Relaxed structures: P63/mmc BN(0001) on R3m InGaZnO4(11-20)

18 cells of BN(0001) on 2 of InGaZnO4(11-20), with [01-10] along [1-10-1]; the film is strained by +2.0% and −1.3% in the plane and +0.6% along its normal. The learned potential PET-MAD placed the film on the substrate, for up to three pairs of terminations. DFT then relaxed up to 6 Å on each side of the interface, with the rest of the substrate held and the rest of the film rigid, and the same atoms of each slab alone.

The interface (108 B, 22 Ga, 22 In, 108 N, 88 O and 22 Zn atoms), relaxed in r2SCAN+rVV10:
370
Lattice="1.911 8.5737 0 -11.4659 0 0 0 0 50.4" pbc="T T F"
O -7.577 4.18 7.08
O -1.844 4.18 7.08
O -7.63 7.833 7.11
O -1.897 7.833 7.11
O -5.42 2.14 7.19
O 0.313 2.14 7.19
O -9.683 5.733 7.223
O -3.95 5.733 7.223
In -9.531 3.436 7.337
In -3.798 3.436 7.337
Zn -11.1 0.28 7.449
Zn -5.367 0.28 7.449
Ga -7.837 6.018 7.351
Ga -2.104 6.018 7.351
O -4.706 8.067 8.718
O 1.027 8.067 8.718
Zn -6.638 8.566 8.732
Zn -0.905 8.566 8.732
O -8.553 2 8.75
O -2.82 2 8.75
In -6.665 3.05 8.751
In -0.932 3.05 8.751
Ga -4.809 6.088 8.832
Ga 0.924 6.088 8.832
O -6.696 6.097 8.895
O -0.963 6.097 8.895
O -4.853 4.138 9.064
O 0.88 4.138 9.064
O -7.597 8.072 10.444
O -1.864 8.072 10.444
O -5.755 1.94 10.48
O -0.022 1.94 10.48
In -9.554 2.963 10.507
In -3.821 2.963 10.507
O -7.678 4.095 10.474
O -1.945 4.095 10.474
Ga -7.65 6.053 10.511
Ga -1.917 6.053 10.511
O -9.55 6.177 10.489
O -3.817 6.177 10.489
Zn -9.534 8.552 10.5
Zn -3.801 8.552 10.5
Zn -8.599 0.006 12.137
Zn -2.867 0.006 12.137
O -8.599 1.974 12.137
O -2.867 1.974 12.137
In -6.688 3.033 12.137
In -0.956 3.033 12.137
O -10.51 4.107 12.137
O -4.777 4.107 12.137
O -6.688 6.074 12.137
Ga -4.777 6.055 12.137
O -0.956 6.074 12.137
Ga 0.956 6.055 12.137
O -4.777 8.024 12.137
O 0.956 8.024 12.137
Zn -5.733 0.006 13.791
Zn 0 0.006 13.791
O -5.733 1.974 13.791
O 0 1.974 13.791
In -9.555 3.033 13.791
In -3.822 3.033 13.791
O -7.644 4.107 13.791
O -1.911 4.107 13.791
O -9.555 6.074 13.791
Ga -7.644 6.055 13.791
O -3.822 6.074 13.791
Ga -1.911 6.055 13.791
O -7.644 8.024 13.791
O -1.911 8.024 13.791
Zn -8.599 0.006 15.447
Zn -2.867 0.006 15.447
O -8.599 1.974 15.447
O -2.867 1.974 15.447
In -6.688 3.033 15.447
In -0.956 3.033 15.447
O -10.51 4.107 15.447
O -4.777 4.107 15.447
O -6.688 6.074 15.447
Ga -4.777 6.055 15.447
O -0.956 6.074 15.447
Ga 0.956 6.055 15.447
O -4.777 8.024 15.447
O 0.956 8.024 15.447
Zn -5.733 0.006 17.101
Zn 0 0.006 17.101
O -5.733 1.974 17.101
O 0 1.974 17.101
In -9.555 3.033 17.101
In -3.822 3.033 17.101
O -7.644 4.107 17.101
O -1.911 4.107 17.101
O -9.555 6.074 17.101
Ga -7.644 6.055 17.101
O -3.822 6.074 17.101
Ga -1.911 6.055 17.101
O -7.644 8.024 17.101
O -1.911 8.024 17.101
Zn -8.599 0.006 18.756
Zn -2.867 0.006 18.756
O -8.599 1.974 18.756
O -2.867 1.974 18.756
In -6.688 3.033 18.756
In -0.956 3.033 18.756
O -10.51 4.107 18.756
O -4.777 4.107 18.756
O -6.688 6.074 18.756
Ga -4.777 6.055 18.756
O -0.956 6.074 18.756
Ga 0.956 6.055 18.756
O -4.777 8.024 18.756
O 0.956 8.024 18.756
O -5.755 1.95 20.413
O -0.025 1.945 20.41
In -9.554 2.96 20.392
In -3.819 2.965 20.396
O -7.679 4.093 20.413
O -1.944 4.096 20.411
Ga -7.651 6.051 20.383
Ga -1.92 6.054 20.384
O -9.552 6.17 20.404
O -3.821 6.173 20.404
O -7.605 8.066 20.442
O -1.873 8.068 20.441
Zn -9.538 8.56 20.394
Zn -3.805 8.564 20.394
O 0.89 4.133 21.845
O -4.842 4.138 21.854
O -6.691 6.096 21.997
O -0.96 6.094 21.996
Zn -2.821 0.014 22.147
In -6.671 3.048 22.129
In -0.941 3.049 22.123
Ga -4.807 6.088 22.06
Ga 0.92 6.08 22.058
Zn -8.558 0.007 22.154
O -8.566 2.003 22.164
O -2.836 2.01 22.167
O -4.719 8.069 22.167
O 1.014 8.06 22.166
Zn -11.132 0.271 23.446
Zn -5.388 0.276 23.446
Ga -7.835 6.013 23.532
Ga -2.093 6.026 23.548
In -9.547 3.425 23.577
In -3.81 3.443 23.595
O -5.44 2.137 23.693
O 0.287 2.131 23.684
O -9.679 5.745 23.668
O -3.937 5.759 23.664
O -7.58 4.177 23.784
O -1.838 4.186 23.769
O -7.648 7.831 23.764
O -1.893 7.848 23.756
N -3.688 3.888 26.497
B -2.3 4.373 26.536
N -1.988 5.803 26.524
B -3.27 0.085 26.598
N -9.523 0.562 26.646
N -0.497 1.035 26.612
B -10.589 1.517 26.61
N -2.939 1.51 26.576
B -1.563 1.997 26.598
B -4.015 2.459 26.615
N -10.26 2.948 26.596
N -1.241 3.417 26.642
B 0.127 3.904 26.62
B -4.758 4.859 26.617
N 0.452 5.323 26.623
B -9.639 5.81 26.638
B -0.608 6.288 26.589
N -6.867 6.75 26.65
B -3.062 6.762 26.619
N -9.312 7.231 26.629
B -7.937 7.713 26.626
N -0.287 7.706 26.615
B 1.086 8.188 26.624
N -7.082 0.084 26.655
B -5.709 0.569 26.691
B -8.151 1.044 26.652
N -5.381 1.988 26.717
N -7.823 2.465 26.665
B -6.447 2.947 26.669
B -8.884 3.43 26.675
N -6.122 4.37 26.677
N -8.568 4.851 26.686
B -7.191 5.328 26.682
N -4.429 6.273 26.679
B -5.494 7.234 26.661
N -2.734 8.18 26.662
B -7.14 0.135 29.934
N -3.323 0.142 29.917
B -9.583 0.61 29.927
N -5.766 0.617 29.93
N -8.209 1.092 29.932
B -0.557 1.087 29.916
N -10.649 1.571 29.92
B -2.999 1.564 29.917
B -5.44 2.039 29.927
N -1.625 2.046 29.913
B -7.882 2.514 29.932
N -4.066 2.525 29.918
B -10.323 2.992 29.922
N -6.509 2.998 29.935
N -8.949 3.475 29.926
B -1.301 3.468 29.911
B -3.739 3.946 29.922
N 0.073 3.95 29.915
B -6.184 4.42 29.932
N -2.366 4.43 29.91
B -8.624 4.897 29.928
N -4.809 4.902 29.927
N -7.25 5.381 29.932
B 0.399 5.372 29.917
N -9.693 5.856 29.923
B -2.042 5.853 29.916
B -4.486 6.325 29.927
N -0.668 6.333 29.911
B -6.926 6.804 29.932
N -3.112 6.809 29.922
B -9.369 7.279 29.922
N -5.552 7.286 29.932
N -7.996 7.762 29.928
B -0.344 7.756 29.915
B -2.786 8.232 29.923
N 1.03 8.239 29.916
N -7.093 0.098 33.178
B -3.277 0.105 33.177
N -9.535 0.575 33.178
B -5.719 0.582 33.177
B -8.161 1.058 33.177
N -0.511 1.051 33.178
B -10.603 1.534 33.177
N -2.953 1.527 33.178
N -5.395 2.004 33.178
B -1.579 2.011 33.177
N -7.836 2.48 33.178
B -4.02 2.487 33.177
N -10.278 2.956 33.178
B -6.462 2.963 33.177
B -8.904 3.439 33.177
N -1.254 3.433 33.178
N -3.696 3.909 33.178
B 0.12 3.916 33.177
N -6.138 4.385 33.178
B -2.322 4.392 33.177
N -8.579 4.862 33.178
B -4.763 4.869 33.177
B -7.205 5.345 33.177
N 0.445 5.338 33.178
B -9.647 5.821 33.177
N -1.997 5.814 33.178
N -4.439 6.291 33.178
B -0.623 6.297 33.177
N -6.881 6.767 33.178
B -3.065 6.774 33.177
N -9.323 7.243 33.178
B -5.507 7.25 33.177
B -7.949 7.726 33.177
N -0.299 7.72 33.178
N -2.74 8.196 33.178
B 1.076 8.203 33.177
B -7.098 0.102 36.432
N -3.283 0.108 36.432
B -9.54 0.578 36.432
N -5.724 0.585 36.432
N -8.166 1.061 36.432
B -0.516 1.054 36.432
N -10.608 1.537 36.432
B -2.958 1.531 36.432
B -5.4 2.007 36.432
N -1.584 2.014 36.432
B -7.842 2.483 36.432
N -4.026 2.49 36.432
B -10.284 2.959 36.432
N -6.468 2.966 36.432
N -8.909 3.443 36.432
B -1.259 3.436 36.432
B -3.701 3.912 36.432
N 0.115 3.919 36.432
B -6.143 4.388 36.432
N -2.327 4.395 36.432
B -8.585 4.865 36.432
N -4.769 4.872 36.432
N -7.211 5.348 36.432
B 0.439 5.341 36.432
N -9.652 5.824 36.432
B -2.003 5.817 36.432
B -4.444 6.294 36.432
N -0.628 6.301 36.432
B -6.886 6.77 36.432
N -3.07 6.777 36.432
B -9.328 7.246 36.432
N -5.512 7.253 36.432
N -7.954 7.729 36.432
B -0.304 7.723 36.432
B -2.746 8.199 36.432
N 1.07 8.206 36.432
N -7.083 0.096 39.816
B -3.267 0.103 39.815
N -9.525 0.572 39.816
B -5.709 0.579 39.815
N -0.5 1.048 39.816
B -8.151 1.056 39.815
B -10.592 1.532 39.815
N -2.942 1.524 39.816
N -5.384 2.001 39.816
B -1.568 2.008 39.815
N -7.826 2.477 39.816
B -4.01 2.484 39.815
N -10.268 2.954 39.816
B -6.452 2.961 39.815
B -8.894 3.437 39.815
N -1.244 3.43 39.816
N -3.685 3.906 39.816
B 0.13 3.913 39.815
N -6.127 4.382 39.816
B -2.312 4.39 39.815
N -8.569 4.859 39.816
B -4.753 4.866 39.815
B -7.195 5.342 39.815
N 0.455 5.335 39.816
B -9.637 5.819 39.815
N -1.987 5.811 39.816
N -4.429 6.288 39.816
B -0.613 6.295 39.815
N -6.87 6.764 39.816
B -3.055 6.771 39.815
N -9.312 7.24 39.816
B -5.497 7.248 39.815
B -7.938 7.724 39.815
N -0.288 7.717 39.816
N -2.73 8.193 39.816
B 1.086 8.2 39.815
B -7.12 0.115 43.14
N -3.304 0.122 43.141
B -9.562 0.592 43.14
N -5.746 0.598 43.141
N -8.187 1.075 43.141
B -0.537 1.068 43.14
B -2.979 1.544 43.14
N -10.629 1.551 43.141
B -5.421 2.021 43.14
N -1.605 2.027 43.141
B -7.863 2.497 43.14
N -4.047 2.504 43.141
B -10.305 2.973 43.14
N -6.489 2.98 43.141
B -1.281 3.45 43.14
N -8.931 3.456 43.141
B -3.722 3.926 43.14
N 0.094 3.932 43.141
B -6.164 4.402 43.14
N -2.348 4.409 43.141
B -8.606 4.879 43.14
N -4.79 4.885 43.141
N -7.232 5.361 43.141
B 0.418 5.355 43.14
N -9.674 5.838 43.141
B -2.024 5.831 43.14
B -4.466 6.308 43.14
N -0.65 6.314 43.141
B -6.907 6.784 43.14
N -3.091 6.79 43.141
B -9.349 7.26 43.14
N -5.533 7.267 43.141
N -7.975 7.743 43.141
B -0.325 7.736 43.14
B -2.767 8.213 43.14
N 1.049 8.219 43.141

The strained slab of P63/mmc BN(0001) alone (108 B and 108 N atoms), relaxed in r2SCAN+rVV10:
216
Lattice="1.911 8.5737 0 -11.4659 0 0 0 0 30.24" pbc="T T F"
N -7.099 0.127 6.779
B -3.283 0.133 6.779
N -9.541 0.603 6.779
B -5.725 0.609 6.779
B -8.167 1.086 6.779
N -0.517 1.079 6.779
B -10.608 1.562 6.779
N -2.959 1.555 6.779
N -5.401 2.032 6.779
B -1.584 2.038 6.779
N -7.842 2.508 6.779
B -4.026 2.514 6.779
N -10.284 2.984 6.779
B -6.468 2.991 6.779
B -8.91 3.467 6.779
N -1.26 3.461 6.779
N -3.702 3.937 6.779
B 0.114 3.943 6.779
N -6.144 4.413 6.779
B -2.328 4.42 6.779
N -8.585 4.89 6.779
B -4.769 4.896 6.779
B -7.211 5.372 6.779
N 0.439 5.366 6.779
B -9.653 5.849 6.779
N -2.003 5.842 6.779
N -4.445 6.319 6.779
B -0.629 6.325 6.779
N -6.887 6.795 6.779
B -3.071 6.801 6.779
N -9.329 7.271 6.779
B -5.513 7.278 6.779
N -0.305 7.747 6.779
B -7.954 7.754 6.779
N -2.746 8.224 6.779
B 1.07 8.23 6.779
B -7.125 0.141 10.129
N -3.31 0.149 10.129
B -9.567 0.618 10.129
N -5.752 0.625 10.129
N -8.194 1.101 10.129
B -0.543 1.094 10.129
N -10.636 1.578 10.129
B -2.985 1.57 10.129
B -5.427 2.047 10.129
N -1.612 2.054 10.129
B -7.869 2.523 10.129
N -4.054 2.53 10.129
B -10.31 2.999 10.129
N -6.495 3.007 10.129
N -8.937 3.483 10.129
B -1.286 3.476 10.129
B -3.728 3.952 10.129
N 0.087 3.959 10.129
B -6.17 4.428 10.129
N -2.355 4.436 10.129
B -8.612 4.904 10.129
N -4.797 4.912 10.129
N -7.239 5.388 10.129
B 0.412 5.381 10.129
N -9.68 5.865 10.129
B -2.029 5.857 10.129
B -4.471 6.333 10.129
N -0.656 6.341 10.129
B -6.913 6.81 10.129
N -3.098 6.817 10.129
B -9.355 7.286 10.129
N -5.54 7.293 10.129
N -7.982 7.77 10.129
B -0.331 7.763 10.129
B -2.773 8.239 10.129
N 1.042 8.246 10.129
N -7.121 0.14 13.498
B -3.305 0.147 13.498
N -9.562 0.616 13.498
B -5.746 0.623 13.498
B -8.188 1.1 13.498
N -0.538 1.093 13.498
B -10.63 1.576 13.498
N -2.98 1.569 13.498
N -5.422 2.045 13.498
B -1.606 2.052 13.498
N -7.864 2.522 13.498
B -4.048 2.529 13.498
N -10.306 2.998 13.498
B -6.489 3.005 13.498
B -8.931 3.481 13.498
N -1.282 3.474 13.498
N -3.723 3.951 13.498
B 0.093 3.958 13.498
N -6.165 4.427 13.498
B -2.349 4.434 13.498
N -8.607 4.903 13.498
B -4.791 4.91 13.498
B -7.233 5.386 13.498
N 0.417 5.38 13.498
B -9.675 5.863 13.498
N -2.025 5.856 13.498
N -4.466 6.332 13.498
B -0.65 6.339 13.498
N -6.908 6.809 13.498
B -3.092 6.815 13.498
N -9.35 7.285 13.498
B -5.534 7.292 13.498
B -7.976 7.768 13.498
N -0.326 7.761 13.498
N -2.768 8.237 13.498
B 1.048 8.244 13.498
B -7.126 0.143 16.752
N -3.31 0.15 16.752
B -9.568 0.62 16.752
N -5.752 0.626 16.752
N -8.194 1.103 16.752
B -0.544 1.096 16.752
N -10.635 1.579 16.752
B -2.986 1.572 16.752
B -5.427 2.049 16.752
N -1.611 2.055 16.752
B -7.869 2.525 16.752
N -4.053 2.531 16.752
B -10.311 3.001 16.752
N -6.495 3.008 16.752
N -8.937 3.484 16.752
B -1.287 3.477 16.752
B -3.729 3.954 16.752
N 0.087 3.961 16.752
B -6.17 4.43 16.752
N -2.355 4.437 16.752
B -8.612 4.906 16.752
N -4.796 4.913 16.752
N -7.238 5.389 16.752
B 0.412 5.383 16.752
N -9.68 5.866 16.752
B -2.03 5.859 16.752
B -4.472 6.335 16.752
N -0.656 6.342 16.752
B -6.914 6.812 16.752
N -3.098 6.818 16.752
B -9.355 7.288 16.752
N -5.539 7.295 16.752
N -7.981 7.771 16.752
B -0.331 7.764 16.752
B -2.773 8.241 16.752
N 1.043 8.247 16.752
N -7.11 0.137 20.136
B -3.294 0.144 20.136
N -9.552 0.614 20.136
B -5.736 0.621 20.136
B -8.178 1.097 20.136
N -0.528 1.09 20.136
B -10.62 1.573 20.136
N -2.97 1.566 20.136
N -5.412 2.042 20.136
B -1.596 2.05 20.136
N -7.853 2.519 20.136
B -4.037 2.526 20.136
N -10.295 2.995 20.136
B -6.479 3.002 20.136
B -8.921 3.479 20.136
N -1.271 3.471 20.136
N -3.713 3.948 20.136
B 0.103 3.955 20.136
N -6.155 4.424 20.136
B -2.339 4.431 20.136
N -8.597 4.9 20.136
B -4.781 4.908 20.136
B -7.223 5.384 20.136
N 0.428 5.377 20.136
B -9.664 5.86 20.136
N -2.014 5.853 20.136
N -4.456 6.329 20.136
B -0.64 6.337 20.136
N -6.898 6.806 20.136
B -3.082 6.813 20.136
N -9.34 7.282 20.136
B -5.524 7.289 20.136
B -7.966 7.766 20.136
N -0.316 7.758 20.136
N -2.757 8.235 20.136
B 1.058 8.242 20.136
B -7.147 0.157 23.461
N -3.331 0.164 23.461
B -9.589 0.633 23.461
N -5.773 0.64 23.461
N -8.215 1.116 23.461
B -0.565 1.11 23.461
N -10.657 1.593 23.461
B -3.007 1.586 23.461
B -5.448 2.062 23.461
N -1.633 2.069 23.461
B -7.89 2.539 23.461
N -4.074 2.545 23.461
B -10.332 3.015 23.461
N -6.516 3.021 23.461
N -8.958 3.498 23.461
B -1.308 3.491 23.461
B -3.75 3.967 23.461
N 0.066 3.974 23.461
B -6.192 4.444 23.461
N -2.376 4.45 23.461
B -8.633 4.92 23.461
N -4.817 4.927 23.461
N -7.259 5.403 23.461
B 0.391 5.396 23.461
N -9.701 5.879 23.461
B -2.051 5.873 23.461
B -4.493 6.349 23.461
N -0.677 6.356 23.461
B -6.935 6.825 23.461
N -3.119 6.832 23.461
B -9.377 7.302 23.461
N -5.561 7.308 23.461
N -8.002 7.785 23.461
B -0.352 7.778 23.461
B -2.794 8.254 23.461
N 1.022 8.261 23.461
